Relaxed point defects in Si2AlNC2 (Cmc21)

Each is one defect in a periodic cell, named by the atoms that it adds and removes. Nearby atoms may have rearranged, and its site needn't be the most stable one. Unless it was free, the lattice is the bulk crystal's, which may come from another functional.

One interstitial H atom (Al16C32HN16Si32, charge +1), loosely relaxed in r2SCAN+rVV10:
97
Lattice="9.1998 -5.3545 0 -9.1998 -5.3545 0 0 -5.3545 -10.0904" pbc="T T T"
Al -0.008 -12.475 -10.063
Al -4.59 -9.806 -10.067
Si 1.543 -9.821 -10.088
Al 4.597 -9.812 -10.056
Al -0.011 -7.142 -10.058
H -6.622 -10.384 -8.61
C -7.555 -9.904 -8.259
C -3.003 -12.543 -8.225
C 3.006 -12.521 -8.222
C -1.598 -9.87 -8.226
C 1.597 -9.857 -8.223
C 7.629 -9.867 -8.229
C -3.007 -7.186 -8.226
C 2.996 -7.179 -8.217
N 0.014 -12.438 -8.102
N -4.612 -9.738 -8.091
N 4.609 -9.745 -8.099
N -0.016 -7.087 -8.092
Si -1.552 -11.6 -7.563
Si 1.55 -11.583 -7.559
Si -3.042 -8.917 -7.562
Si 3.059 -8.924 -7.561
Si 6.157 -8.918 -7.567
Si -1.559 -6.247 -7.56
Al -0.007 -14.269 -7.532
Al -4.588 -11.61 -7.516
Al 4.612 -11.591 -7.527
Al -0.007 -8.946 -7.526
Si -6.092 -8.84 -7.508
Si 1.507 -6.329 -7.516
C -1.595 -11.559 -5.703
C 1.598 -11.554 -5.697
C -6.195 -8.871 -5.68
C -3.003 -8.88 -5.701
C 3.007 -8.879 -5.699
C 6.202 -8.879 -5.705
C -1.598 -6.204 -5.701
C 1.592 -6.207 -5.684
N 0.001 -8.991 -5.573
N -4.599 -6.313 -5.574
N 4.599 -6.313 -5.571
N 0.018 -3.644 -5.599
Al 0.001 -12.49 -5.009
Al -4.592 -9.816 -4.997
Si -1.548 -9.825 -5.043
Si 1.547 -9.821 -5.04
Al 4.605 -9.813 -5.006
Si 3.059 -7.151 -5.033
Si -6.144 -7.131 -5.026
Si -3.055 -7.148 -5.039
Al -0.012 -7.141 -4.997
Si 6.149 -7.148 -5.042
Si -1.547 -4.472 -5.046
Si 1.548 -4.471 -5.031
C -1.603 -9.864 -3.181
C 1.592 -9.861 -3.174
C -6.197 -7.182 -3.17
C -3.005 -7.184 -3.177
C 3.002 -7.184 -3.174
C 6.194 -7.183 -3.181
C -1.593 -4.505 -3.184
C 1.595 -4.507 -3.176
N -0.003 -7.067 -3.051
N -4.6 -4.391 -3.051
N -0.004 -1.718 -3.056
N 4.595 -4.392 -3.049
Si -3.055 -8.918 -2.521
Al -0.014 -8.919 -2.511
Si 3.054 -8.917 -2.527
Si -7.658 -6.246 -2.528
Al -4.598 -6.247 -2.486
Si -1.551 -6.237 -2.521
Si 1.548 -6.241 -2.519
Al 4.6 -6.248 -2.487
Si 7.647 -6.242 -2.523
Si -3.049 -3.561 -2.526
Al -0.001 -3.572 -2.486
Si 3.05 -3.563 -2.517
C -3.009 -8.877 -0.656
C 2.997 -8.876 -0.655
C -7.616 -6.2 -0.658
C -1.604 -6.196 -0.658
C 1.595 -6.2 -0.653
C 7.601 -6.2 -0.658
C -3.003 -3.519 -0.66
C 2.998 -3.522 -0.653
N -0.019 -8.977 -0.546
N -4.606 -6.31 -0.524
N 4.597 -6.314 -0.53
N -0.003 -3.637 -0.53
Si 1.503 -9.802 -0.107
Si -3.057 -7.145 0.001
Si 3.053 -7.138 -0.002
Si -1.551 -4.467 0
Si 7.639 -4.47 -0.007
Si -3.055 -1.789 -0.001
Si 3.049 -1.793 -0.004

One interstitial H atom (Al16C32HN16Si32, charge -1), relaxed in r2SCAN+rVV10:
97
Lattice="9.1998 -5.3545 0 -9.1998 -5.3545 0 0 -5.3545 -10.0904" pbc="T T T"
Si -1.527 -15.046 -10.053
Si -2.953 -12.552 -10.062
Si 3.039 -12.506 -10.087
Al -4.58 -9.83 -10.055
Si 1.535 -9.839 -10.086
Al 4.594 -9.82 -10.057
Si 3.077 -7.155 -10.089
Al -0.007 -7.115 -10.056
Al -0.096 -12.559 -10.033
H -1.444 -13.423 -9.468
C -3.026 -12.528 -8.186
C 3.002 -12.539 -8.22
C -7.608 -9.862 -8.236
C -1.598 -9.862 -8.225
C 1.598 -9.862 -8.218
C 7.596 -9.891 -8.184
C -3.011 -7.19 -8.221
C 2.999 -7.186 -8.222
N 0.017 -12.404 -8.053
N -4.606 -9.746 -8.095
N 4.596 -9.748 -8.094
N -0.003 -7.074 -8.093
Si -1.548 -11.596 -7.552
Si 1.55 -11.593 -7.555
Si -6.156 -8.918 -7.568
Si -3.055 -8.922 -7.57
Si 3.052 -8.917 -7.565
Si 6.15 -8.919 -7.55
Si -1.557 -6.255 -7.555
Si 1.545 -6.24 -7.57
Al -0.009 -14.275 -7.537
Al -4.612 -11.601 -7.527
Al 4.599 -11.605 -7.535
Al 0.001 -8.929 -7.536
C -1.597 -11.554 -5.69
C 1.606 -11.556 -5.691
C -6.201 -8.878 -5.702
C -3.005 -8.881 -5.704
C 3.007 -8.875 -5.699
C 6.19 -8.879 -5.687
C -1.597 -6.208 -5.692
C 1.596 -6.202 -5.702
N 0.004 -8.995 -5.577
N -4.6 -6.313 -5.577
N 4.595 -6.312 -5.567
N 0.003 -3.636 -5.573
Al 0.001 -12.489 -5.005
Al -4.606 -9.814 -5.012
Si -1.549 -9.823 -5.041
Si 1.556 -9.826 -5.043
Al 4.599 -9.816 -4.999
Si -6.143 -7.147 -5.036
Si -3.055 -7.149 -5.042
Al 0 -7.138 -5.008
Si 3.05 -7.144 -5.035
Si 6.145 -7.143 -5.035
Si -1.547 -4.465 -5.047
Si 1.544 -4.47 -5.039
C -1.599 -9.859 -3.186
C 1.612 -9.871 -3.188
C -6.188 -7.193 -3.173
C -3.006 -7.186 -3.187
C 2.998 -7.187 -3.171
C 6.196 -7.177 -3.17
C -1.594 -4.496 -3.191
C 1.592 -4.515 -3.173
N -0.005 -7.073 -3.064
N 4.589 -4.401 -3.072
N -4.595 -4.398 -3.046
N 0.001 -1.712 -3.047
Si -3.063 -8.923 -2.529
Al 0.013 -8.938 -2.508
Si 3.057 -8.923 -2.514
Al -4.587 -6.259 -2.46
Si 1.536 -6.251 -2.502
Si -7.643 -6.247 -2.517
Si -1.554 -6.229 -2.532
Al 4.596 -6.248 -2.481
Si 7.651 -6.227 -2.494
Si -3.047 -3.558 -2.516
Al 0 -3.569 -2.482
Si 3.051 -3.573 -2.515
C -3.054 -8.907 -0.7
C 3.027 -8.887 -0.653
C -7.583 -6.222 -0.655
C -1.6 -6.142 -0.702
C -3.001 -3.503 -0.653
C 2.996 -3.539 -0.652
N 0.079 -9.044 -0.611
C 1.561 -6.227 -0.637
C 7.608 -6.155 -0.636
N -4.577 -6.327 -0.516
N 4.59 -6.315 -0.527
N 0.002 -3.625 -0.527
Si 6.157 -7.121 0.001
Si -7.632 -4.485 -0.022
Si -1.547 -4.454 -0.006

One interstitial H atom (Al32C64HN32Si64, atomic moments summing to 0.6 μB), relaxed in r2SCAN+rVV10:
193
Lattice="-9.1998 0 10.0904 9.1998 0 10.0904 -9.1998 10.7089 0" pbc="T T T"
C -1.591 0.851 1.862
C -3.005 3.529 1.868
C -6.194 8.881 1.867
N -4.6 6.32 1.99
N -9.199 8.995 1.99
Si -3.049 1.794 2.523
Si -1.556 4.477 2.534
Si -6.146 7.146 2.523
Si -7.653 9.813 2.53
Al -0.001 1.786 2.568
Al -4.601 4.461 2.555
C -3.001 1.828 4.386
C -7.604 4.505 4.385
C -1.6 4.508 4.397
C -6.194 7.182 4.386
C -3.006 7.182 4.389
C -10.795 9.859 4.388
C -7.604 9.857 4.393
N 0.001 1.711 4.521
N -4.6 4.388 4.511
N -9.201 7.065 4.51
N -4.6 9.743 4.515
Si -1.548 0.883 5.049
Si -6.147 3.561 5.042
Si -3.053 3.562 5.05
Si -7.651 6.24 5.042
Si -12.251 8.916 5.047
Si -6.147 8.915 5.049
Al -4.597 0.892 5.072
Si 1.549 0.883 5.053
Al -0.002 3.572 5.083
Al -4.6 6.246 5.079
Si -1.55 6.241 5.051
Al -9.201 8.922 5.081
C -1.594 0.849 6.912
C 1.596 0.85 6.915
C -6.193 3.528 6.903
C -3.004 3.527 6.913
C 3.007 3.528 6.915
C -10.794 6.203 6.911
C -7.604 6.209 6.903
C -1.596 6.206 6.914
C -12.202 8.881 6.912
C -6.195 8.882 6.912
C -3.006 8.881 6.911
N -4.594 0.963 7.023
N 4.6 0.965 7.038
N -9.197 3.642 7.027
N 0.001 3.644 7.037
N -4.6 6.319 7.035
N -9.199 8.997 7.036
Si -6.142 1.791 7.554
Si -3.052 1.792 7.568
Al 0 1.785 7.603
Si 3.053 1.793 7.572
Si -10.741 4.468 7.573
Si -7.65 4.473 7.554
Al -4.601 4.461 7.604
Si -1.548 4.471 7.571
Si 1.549 4.472 7.572
Si -12.25 7.146 7.571
Al -9.199 7.138 7.602
Si -6.147 7.147 7.568
Si -3.054 7.147 7.571
Al -0.001 7.141 7.605
Al -13.798 9.817 7.6
Si -10.747 9.824 7.57
Si -7.652 9.824 7.572
Al -4.6 9.815 7.605
Si -1.549 9.823 7.569
C -6.172 1.818 9.41
C -3.003 1.827 9.432
C 3.004 1.827 9.435
C 6.192 1.826 9.434
C -10.779 4.496 9.439
C -7.592 4.53 9.408
C -1.594 4.503 9.434
C 1.597 4.505 9.434
C -12.2 7.179 9.435
C -6.193 7.184 9.433
C -3.007 7.179 9.435
C -16.802 9.866 9.436
C -10.795 9.858 9.434
C -7.604 9.859 9.435
C -1.6 9.851 9.432
N -9.224 1.687 9.526
N 0 1.711 9.559
N -4.598 4.389 9.558
N 4.604 4.388 9.56
N -9.199 7.068 9.56
N 0 7.067 9.56
N -13.797 9.741 9.558
N -4.6 9.742 9.56
Si -7.655 0.908 10.093
Al -4.594 0.888 10.125
Si -1.548 0.884 10.092
Si 1.548 0.885 10.092
Al 4.599 0.892 10.124
Si 7.647 0.877 10.083
Al -9.17 3.547 10.133
Si -12.244 3.56 10.094
Si -6.157 3.556 10.081
Si -3.054 3.562 10.09
Al 0.001 3.569 10.123
Si 3.053 3.562 10.092
Al -13.798 6.247 10.125
Si -10.744 6.233 10.094
Si -7.652 6.246 10.091
Al -4.601 6.243 10.123
Si -1.549 6.238 10.092
Si 1.549 6.24 10.092
Si -15.349 8.919 10.092
Si -12.25 8.914 10.093
Al -9.2 8.925 10.125
Si -6.147 8.917 10.093
Si -3.053 8.913 10.092
Al 0.003 8.929 10.123
H -7.632 2.71 10.87
C -7.6 0.84 11.97
C 1.597 0.849 11.956
C -1.595 0.85 11.956
C -6.195 3.525 11.967
C -3.006 3.526 11.955
C 3.004 3.527 11.955
C -10.797 6.207 11.959
C -7.605 6.206 11.957
C -1.597 6.203 11.955
C 1.596 6.205 11.956
C -12.204 8.882 11.957
C -6.194 8.881 11.956
C -3.003 8.881 11.957
N -4.596 0.962 12.083
N 4.602 0.965 12.08
N 0 3.642 12.079
N -9.214 3.656 12.109
N -4.601 6.319 12.081
N -9.199 8.998 12.08
Si -6.138 1.782 12.631
Si -3.05 1.792 12.616
Al 0.001 1.783 12.645
Si 3.053 1.793 12.612
Si -7.659 4.48 12.633
Si -1.547 4.47 12.613
Si 1.548 4.47 12.612
Si -12.253 7.148 12.616
Al -9.202 7.141 12.65
Si -6.148 7.148 12.616
Si -3.051 7.148 12.616
Al -0.002 7.137 12.644
Al -13.798 9.812 12.65
Si -10.747 9.824 12.614
Si -7.651 9.824 12.614
Al -4.599 9.816 12.646
Si -1.546 9.826 12.613
Al -4.59 4.467 12.653
C -6.191 1.825 14.488
C -3.004 1.827 14.478
C 3.006 1.826 14.475
C -7.602 4.507 14.49
C -1.595 4.503 14.477
C -6.195 7.182 14.48
C -3.004 7.181 14.479
C -10.795 9.857 14.477
C -7.604 9.858 14.477
N 0 1.71 14.601
N -4.598 4.388 14.607
N -9.2 7.066 14.606
N -4.599 9.742 14.601
Si -1.549 0.882 15.135
Si 1.549 0.883 15.134
Si -6.146 3.561 15.144
Si -3.049 3.56 15.14
Si -7.651 6.242 15.144
Si -1.547 6.237 15.137
Si -12.251 8.915 15.139
Si -6.147 8.917 15.138
Al -4.596 0.891 15.176
Al 0.001 3.569 15.164
Al -4.6 6.248 15.173
Al -9.199 8.925 15.171
C -1.6 0.847 16.996
C 1.597 0.85 16.995
C -3.001 3.527 17.004
C -7.604 6.207 17.005
C -6.195 8.883 17.002
N -4.599 6.32 17.127
N -9.199 8.998 17.126
Si -3.052 1.792 17.661
Al -0.003 1.78 17.678
Al -4.596 4.462 17.696
Si -6.146 7.149 17.662
Si -7.651 9.828 17.663
C -6.194 7.183 19.525
